Relaxed structures from a DFT study of Si(CH3)(OCH(CH2N(CH3)2)(CH3)) adsorbed on Ni(111)

They can include metastable forms and reference structures, such as a clean host or a free molecule. Learned potentials proposed many of the starting structures, and made any amorphous part.

A slab (C6H15NNi64OSi, net moment 38.6 μB), relaxed in rev-vdW-DF2 with the first 32 atoms held:
88
Lattice="9.8909 0 0 -4.9455 8.5658 0 0 0 25" pbc="T T F"
Ni 0 0 6
Ni 2.473 0 6
Ni 4.946 0 6
Ni 7.418 0 6
Ni -1.236 2.141 6
Ni 1.236 2.141 6
Ni 3.709 2.141 6
Ni 6.182 2.141 6
Ni -2.473 4.283 6
Ni 0 4.283 6
Ni 2.473 4.283 6
Ni 4.946 4.283 6
Ni -3.709 6.424 6
Ni -1.236 6.424 6
Ni 1.236 6.424 6
Ni 3.709 6.424 6
Ni 0 1.428 8.019
Ni 2.473 1.428 8.019
Ni 4.946 1.428 8.019
Ni 7.418 1.428 8.019
Ni -1.236 3.569 8.019
Ni 1.236 3.569 8.019
Ni 3.709 3.569 8.019
Ni 6.182 3.569 8.019
Ni -2.473 5.71 8.019
Ni 0 5.71 8.019
Ni 2.473 5.71 8.019
Ni 4.946 5.71 8.019
Ni -3.709 7.852 8.019
Ni -1.236 7.852 8.019
Ni 1.236 7.852 8.019
Ni 3.709 7.852 8.019
Ni 1.248 0.704 10.03
Ni 3.71 0.71 10.016
Ni 6.193 0.706 10.018
Ni 8.661 0.708 10.022
Ni 0.011 2.85 10.027
Ni 4.95 2.848 10.025
Ni 2.482 2.853 10.026
Ni 7.424 2.851 10.031
Ni -1.228 4.996 10.022
Ni 1.241 5.004 10.041
Ni 6.191 4.994 10.02
Ni -2.471 7.141 10.014
Ni 0.013 7.133 10.032
Ni 3.715 5.014 10.065
Ni 2.485 7.12 10.093
Ni 4.931 7.125 10.065
Ni 0.019 0.012 12.015
Ni 7.434 0.031 12.007
Ni 4.958 0.056 12.026
Ni -1.224 2.139 12.031
Ni 1.249 2.13 12.034
Ni 3.715 2.147 12.032
Ni 6.196 2.145 12.033
Ni -2.462 4.269 12.024
Ni -0.006 4.254 12.011
Ni 2.482 4.254 12.01
Ni 4.966 4.262 12.004
Ni -3.696 6.418 12.001
Ni -1.276 6.394 12.041
Ni -2.456 8.56 12.046
Ni 1.255 6.393 12.101
Ni 3.734 6.423 12.291
Si -0.494 7.454 13.799
O 0.968 6.633 14.19
H 2.835 4.525 14.418
H 5.945 6.507 14.396
H 5.305 4.84 14.496
N 3.829 6.372 14.499
H 4.496 8.36 14.694
H 0.484 4.04 14.752
H 2.729 8.17 14.783
C 5.176 5.871 14.861
C 2.853 5.409 15.086
C 3.686 7.725 15.082
H 2.838 0.066 15.249
C 1.429 5.901 15.329
C -1.253 7.968 15.448
C 0.53 4.706 15.63
H -0.492 5.029 15.87
H 5.303 5.888 15.964
H -1.606 7.101 16.029
H 3.235 5.071 16.072
H -0.514 8.519 16.052
H 1.42 6.601 16.186
H 3.757 7.682 16.188
H 0.921 4.133 16.486

A slab (C6H15NNi64OSi, net moment 38.4 μB), relaxed in rev-vdW-DF2 with the first 32 atoms held:
88
Lattice="9.8909 0 0 -4.9455 8.5658 0 0 0 25" pbc="T T F"
Ni 0 0 6
Ni 2.473 0 6
Ni 4.946 0 6
Ni 7.418 0 6
Ni -1.236 2.141 6
Ni 1.236 2.141 6
Ni 3.709 2.141 6
Ni 6.182 2.141 6
Ni -2.473 4.283 6
Ni 0 4.283 6
Ni 2.473 4.283 6
Ni 4.946 4.283 6
Ni -3.709 6.424 6
Ni -1.236 6.424 6
Ni 1.236 6.424 6
Ni 3.709 6.424 6
Ni 0 1.428 8.019
Ni 2.473 1.428 8.019
Ni 4.946 1.428 8.019
Ni 7.418 1.428 8.019
Ni -1.236 3.569 8.019
Ni 1.236 3.569 8.019
Ni 3.709 3.569 8.019
Ni 6.182 3.569 8.019
Ni -2.473 5.71 8.019
Ni 0 5.71 8.019
Ni 2.473 5.71 8.019
Ni 4.946 5.71 8.019
Ni -3.709 7.852 8.019
Ni -1.236 7.852 8.019
Ni 1.236 7.852 8.019
Ni 3.709 7.852 8.019
Ni 1.251 0.702 10.039
Ni 3.713 0.707 10.027
Ni 6.185 0.713 10.025
Ni 8.663 0.708 10.035
Ni 0.005 2.849 10.028
Ni 2.476 2.847 10.016
Ni 7.421 2.849 10.027
Ni -1.236 4.997 10.023
Ni 1.241 4.996 10.022
Ni -2.467 7.133 10.027
Ni 0.005 7.138 10.021
Ni 2.478 7.135 10.023
Ni 4.953 7.136 10.023
Ni 4.95 2.866 10.07
Ni 3.732 4.981 10.064
Ni 6.168 4.982 10.071
Ni -1.228 2.136 12.036
Ni 1.224 2.131 12.017
Ni 3.697 2.132 12.002
Ni 6.204 2.128 12.021
Ni -2.453 4.27 12.009
Ni 0.004 4.278 12.022
Ni 2.454 4.277 11.999
Ni -3.709 6.429 12.013
Ni -1.229 6.417 12.027
Ni 1.249 6.418 12.018
Ni 3.711 6.438 12.006
Ni -4.937 8.565 12.037
Ni 2.48 8.563 12.032
Ni 4.978 0 12.062
Ni -2.473 8.541 12.114
Ni 4.937 4.27 12.302
H 3.053 2.464 13.906
Si -1.138 8.258 13.922
N 4.913 4.328 14.467
H 6.395 5.84 14.452
H 4.127 6.286 14.54
H 7.029 4.171 14.579
H 2.895 5.005 14.552
H -0.802 5.846 14.6
H 5.553 2.356 14.738
C 6.228 4.852 14.905
C 3.885 5.287 14.933
C 3.425 2.261 14.95
O 3.692 0.872 15.107
C 4.755 3.001 15.138
C -0.815 6.82 15.111
H 0.177 6.986 15.564
H 1.433 1.97 15.693
C 2.304 2.602 15.922
H 1.988 3.649 15.854
H -1.566 6.815 15.917
H 6.253 4.947 16.009
H 3.867 5.326 16.041
H 4.939 3.14 16.224
H 2.626 2.393 16.954

A slab (C6H15NNi64OSi, net moment 38.4 μB), relaxed in rev-vdW-DF2 with the first 32 atoms held:
88
Lattice="9.8909 0 0 -4.9455 8.5658 0 0 0 25" pbc="T T F"
Ni 0 0 6
Ni 2.473 0 6
Ni 4.946 0 6
Ni 7.418 0 6
Ni -1.236 2.141 6
Ni 1.236 2.141 6
Ni 3.709 2.141 6
Ni 6.182 2.141 6
Ni -2.473 4.283 6
Ni 0 4.283 6
Ni 2.473 4.283 6
Ni 4.946 4.283 6
Ni -3.709 6.424 6
Ni -1.236 6.424 6
Ni 1.236 6.424 6
Ni 3.709 6.424 6
Ni 0 1.428 8.019
Ni 2.473 1.428 8.019
Ni 4.946 1.428 8.019
Ni 7.418 1.428 8.019
Ni -1.236 3.569 8.019
Ni 1.236 3.569 8.019
Ni 3.709 3.569 8.019
Ni 6.182 3.569 8.019
Ni -2.473 5.71 8.019
Ni 0 5.71 8.019
Ni 2.473 5.71 8.019
Ni 4.946 5.71 8.019
Ni -3.709 7.852 8.019
Ni -1.236 7.852 8.019
Ni 1.236 7.852 8.019
Ni 3.709 7.852 8.019
Ni 1.246 0.716 10.024
Ni 3.716 0.716 10.02
Ni 8.66 0.709 10.017
Ni 0.005 2.857 10.022
Ni 2.485 2.861 10.027
Ni -1.231 4.989 10.032
Ni 1.245 4.992 10.032
Ni 3.716 4.985 10.024
Ni 6.183 4.992 10.03
Ni -2.467 7.131 10.031
Ni 0.009 7.134 10.029
Ni 2.474 7.131 10.023
Ni 4.951 7.129 10.025
Ni 6.184 0.734 10.065
Ni 4.971 2.85 10.075
Ni 7.402 2.843 10.068
Ni -1.21 2.137 12.001
Ni 1.236 2.139 12.019
Ni 3.707 2.126 11.997
Ni -2.467 4.289 12.018
Ni 0.005 4.28 12.034
Ni -3.692 6.428 12.031
Ni -1.231 6.421 12.037
Ni 1.229 6.422 12.033
Ni 3.716 6.431 12.025
Ni -0.002 8.547 12.011
Ni 2.487 8.55 11.995
Ni -4.93 8.562 12.01
Ni -2.474 8.556 12.018
Ni 2.455 4.289 12.089
Ni 4.961 4.302 12.083
Ni 6.198 2.128 12.329
H 3.555 1.928 13.842
Si 3.678 4.749 13.903
H 7.162 0.059 14.414
H 8.386 1.37 14.404
N 6.365 2.026 14.502
H 7.797 3.576 14.592
H 3.964 7.157 14.584
C 7.427 1.042 14.833
H 6.12 4.124 14.824
C 3.8 2.172 14.915
H 5.051 0.469 14.987
C 6.829 3.327 15.052
O 3.789 3.571 15.102
C 3.737 6.214 15.1
C 5.149 1.541 15.225
H 1.73 1.964 15.454
H 2.658 0.448 15.575
H 2.765 6.305 15.612
C 2.699 1.534 15.748
H 7.535 0.95 15.933
H 4.514 6.023 15.858
H 6.953 3.247 16.15
H 5.348 1.633 16.313
H 2.862 1.726 16.82

A slab (C6H15NNi64OSi, net moment 38.4 μB), relaxed in rev-vdW-DF2 with the first 32 atoms held:
88
Lattice="9.8909 0 0 -4.9455 8.5658 0 0 0 25" pbc="T T F"
Ni 0 0 6
Ni 2.473 0 6
Ni 4.946 0 6
Ni 7.418 0 6
Ni -1.236 2.141 6
Ni 1.236 2.141 6
Ni 3.709 2.141 6
Ni 6.182 2.141 6
Ni -2.473 4.283 6
Ni 0 4.283 6
Ni 2.473 4.283 6
Ni 4.946 4.283 6
Ni -3.709 6.424 6
Ni -1.236 6.424 6
Ni 1.236 6.424 6
Ni 3.709 6.424 6
Ni 0 1.428 8.019
Ni 2.473 1.428 8.019
Ni 4.946 1.428 8.019
Ni 7.418 1.428 8.019
Ni -1.236 3.569 8.019
Ni 1.236 3.569 8.019
Ni 3.709 3.569 8.019
Ni 6.182 3.569 8.019
Ni -2.473 5.71 8.019
Ni 0 5.71 8.019
Ni 2.473 5.71 8.019
Ni 4.946 5.71 8.019
Ni -3.709 7.852 8.019
Ni -1.236 7.852 8.019
Ni 1.236 7.852 8.019
Ni 3.709 7.852 8.019
Ni 1.236 0.713 10.022
Ni 8.66 0.709 10.033
Ni 0.011 2.849 10.031
Ni 2.478 2.849 10.025
Ni 7.429 2.844 10.025
Ni 4.949 2.852 10.022
Ni -1.227 4.992 10.025
Ni 1.239 4.994 10.028
Ni 3.712 4.996 10.034
Ni 6.189 4.993 10.025
Ni -2.47 7.138 10.013
Ni 2.478 7.136 10.027
Ni 4.948 7.144 10.032
Ni 3.728 0.703 10.063
Ni 6.169 0.699 10.072
Ni 0.005 7.159 10.067
Ni 2.46 0 11.993
Ni -1.232 2.141 12.028
Ni 3.715 2.163 12.009
Ni 6.193 2.155 12.008
Ni -2.466 4.275 12.026
Ni 0.007 4.283 12.028
Ni 2.474 4.282 12.034
Ni 4.95 4.285 12.025
Ni -1.236 6.405 11.996
Ni 1.246 6.412 12.02
Ni 3.714 6.42 12.034
Ni 6.171 6.403 12.001
Ni 2.483 8.558 12.017
Ni 1.26 2.147 12.078
Ni 4.937 8.551 12.111
Ni -0.015 8.562 12.316
H -2.409 7.335 13.742
Si 0.784 0.992 13.943
N 4.926 0.1 14.488
H 7.011 0.488 14.458
H 5.399 2.164 14.505
H 3.648 1.805 14.575
H 1.631 7.329 14.641
H -1.02 2.548 14.724
C -2.376 7.611 14.836
C 4.637 1.49 14.926
C 1.364 8.353 14.935
O 1.833 0.247 15.036
H -0.484 6.706 15.052
C -0.234 1.954 15.213
C -0.907 7.71 15.218
H 5.802 6.378 15.266
H -2.535 5.524 15.424
C -3.048 6.481 15.606
H 0.433 2.638 15.764
H -0.686 1.258 15.938
H 4.665 1.55 16.032
H 1.441 8.457 16.035
H -0.828 7.939 16.302
H -3.047 6.696 16.686

A slab (C6H15NNi64OSi, net moment 38.5 μB), relaxed in rev-vdW-DF2 with the first 32 atoms held:
88
Lattice="9.8909 0 0 -4.9455 8.5658 0 0 0 25" pbc="T T F"
Ni 0 0 6
Ni 2.473 0 6
Ni 4.946 0 6
Ni 7.418 0 6
Ni -1.236 2.141 6
Ni 1.236 2.141 6
Ni 3.709 2.141 6
Ni 6.182 2.141 6
Ni -2.473 4.283 6
Ni 0 4.283 6
Ni 2.473 4.283 6
Ni 4.946 4.283 6
Ni -3.709 6.424 6
Ni -1.236 6.424 6
Ni 1.236 6.424 6
Ni 3.709 6.424 6
Ni 0 1.428 8.019
Ni 2.473 1.428 8.019
Ni 4.946 1.428 8.019
Ni 7.418 1.428 8.019
Ni -1.236 3.569 8.019
Ni 1.236 3.569 8.019
Ni 3.709 3.569 8.019
Ni 6.182 3.569 8.019
Ni -2.473 5.71 8.019
Ni 0 5.71 8.019
Ni 2.473 5.71 8.019
Ni 4.946 5.71 8.019
Ni -3.709 7.852 8.019
Ni -1.236 7.852 8.019
Ni 1.236 7.852 8.019
Ni 3.709 7.852 8.019
Ni 1.254 0.717 10.028
Ni 3.725 0.711 10.007
Ni 4.964 2.842 10.033
Ni 0.001 2.851 10.027
Ni 2.466 2.862 10.001
Ni -1.231 4.995 10.031
Ni 1.242 4.999 10.028
Ni 3.713 4.988 10.019
Ni 6.188 4.992 10.026
Ni -2.458 7.144 10.033
Ni 0.008 7.133 10.018
Ni 4.955 7.136 10.016
Ni 6.206 0.704 10.104
Ni 8.646 0.703 10.064
Ni 7.409 2.842 10.055
Ni 2.477 7.157 10.064
Ni -1.214 2.151 12.018
Ni 1.233 2.155 12.027
Ni 3.662 2.18 11.982
Ni -2.461 4.292 12.026
Ni 0.006 4.283 12.037
Ni 2.472 4.289 12.025
Ni 4.952 4.298 12.014
Ni -3.684 6.422 12.014
Ni -1.227 6.407 12.038
Ni 1.237 6.415 12.018
Ni 3.733 6.4 11.994
Ni -0.011 8.514 12.049
Ni -4.899 8.564 11.993
Ni 2.491 0.003 12.056
Ni 6.207 2.152 12.131
Ni 2.529 8.532 12.298
Si 4.246 1.147 13.788
O 5.705 1.939 14.229
H 4.242 6.837 14.345
H 4.972 8.473 14.347
H 8.463 1.863 14.5
N 2.855 8.438 14.541
H 1.974 6.546 14.778
C 4.185 7.841 14.795
H 0.84 7.889 14.95
H 7.234 3.92 15.072
H 2.39 0.314 15.177
C 7.838 1.228 15.157
C 1.858 7.561 15.185
C 3.35 0.794 15.412
C 6.504 1.915 15.414
H 3.151 1.743 15.938
C 6.735 3.35 15.872
H 4.366 7.762 15.888
H 3.914 0.13 16.085
H 8.349 1.157 16.14
H 5.773 3.835 16.09
H 5.945 1.363 16.191
H 2.006 7.536 16.284
H 7.36 3.381 16.777
